Relaxed crystal structures

LiAg2PO4 (I-4), relaxed in r2SCAN:
{"group": "I-4", "cell": {"a": 4.892, "c": 8.186}, "sites": [["Li", "2a", 0, 0, 0], ["Ag", "2b", 0, 0, 0.5], ["Ag", "2c", 0, 0.5, 0.25], ["P", "2d", 0, 0.5, 0.75], ["O", "8g", 0.1402, 0.2836, 0.8592]]}

BaAgSF (P4/nmm), relaxed in r2SCAN:
{"group": "P4/nmm", "origin": 2, "cell": {"a": 4.246, "c": 9.365}, "sites": [["Ba", "2c", 0.25, 0.25, 0.1661], ["Ag", "2b", 0.75, 0.25, 0.5], ["S", "2c", 0.25, 0.25, 0.6761], ["F", "2a", 0.75, 0.25, 0]]}

BaAgSF (Cmme), relaxed in r2SCAN:
{"group": "Cmme", "cell": {"a": 6.074, "b": 6.068, "c": 9.691}, "sites": [["Ba", "4g", 0, 0.25, 0.1586], ["Ag", "4d", 0, 0, 0.5], ["S", "4g", 0, 0.25, 0.6936], ["F", "4a", 0.25, 0, 0]]}

SrAgSF (Cmme), relaxed in r2SCAN:
{"group": "Cmme", "cell": {"a": 5.792, "b": 5.783, "c": 9.421}, "sites": [["Sr", "4g", 0, 0.25, 0.1491], ["Ag", "4d", 0, 0, 0.5], ["S", "4g", 0, 0.25, 0.7065], ["F", "4a", 0.25, 0, 0]]}

BaAgSeF (Cmme), relaxed in r2SCAN:
{"group": "Cmme", "cell": {"a": 6.198, "b": 6.217, "c": 9.895}, "sites": [["Ba", "4g", 0, 0.25, 0.151], ["Ag", "4d", 0, 0, 0.5], ["Se", "4g", 0, 0.25, 0.7001], ["F", "4a", 0.25, 0, 0]]}

SrAgSF (Ibca), relaxed in r2SCAN:
{"group": "Ibca", "cell": {"a": 5.662, "b": 5.757, "c": 18.851}, "sites": [["Ag", "8d", 0.25, 0.1367, 0], ["Sr", "8e", 0, 0.25, 0.1744], ["S", "8e", 0, 0.25, 0.3985], ["F", "8c", 0.2511, 0, 0.25]]}

CaAgSF (Ibca), relaxed in r2SCAN:
{"group": "Ibca", "cell": {"a": 5.377, "b": 5.57, "c": 18.459}, "sites": [["Ag", "8d", 0.25, 0.1283, 0], ["Ca", "8e", 0, 0.25, 0.179], ["S", "8e", 0, 0.25, 0.3929], ["F", "8c", 0.2515, 0, 0.25]]}

CaAgSF (Ibam), relaxed in r2SCAN:
{"group": "Ibam", "cell": {"a": 5.375, "b": 18.417, "c": 5.583}, "sites": [["Ag", "4a", 0, 0, 0.25], ["Ag", "4d", 0.5, 0, 0], ["Ca", "8j", 0.2499, 0.3211, 0], ["S", "8j", 0.2428, 0.1068, 0], ["F", "8g", 0, 0.2501, 0.25]]}
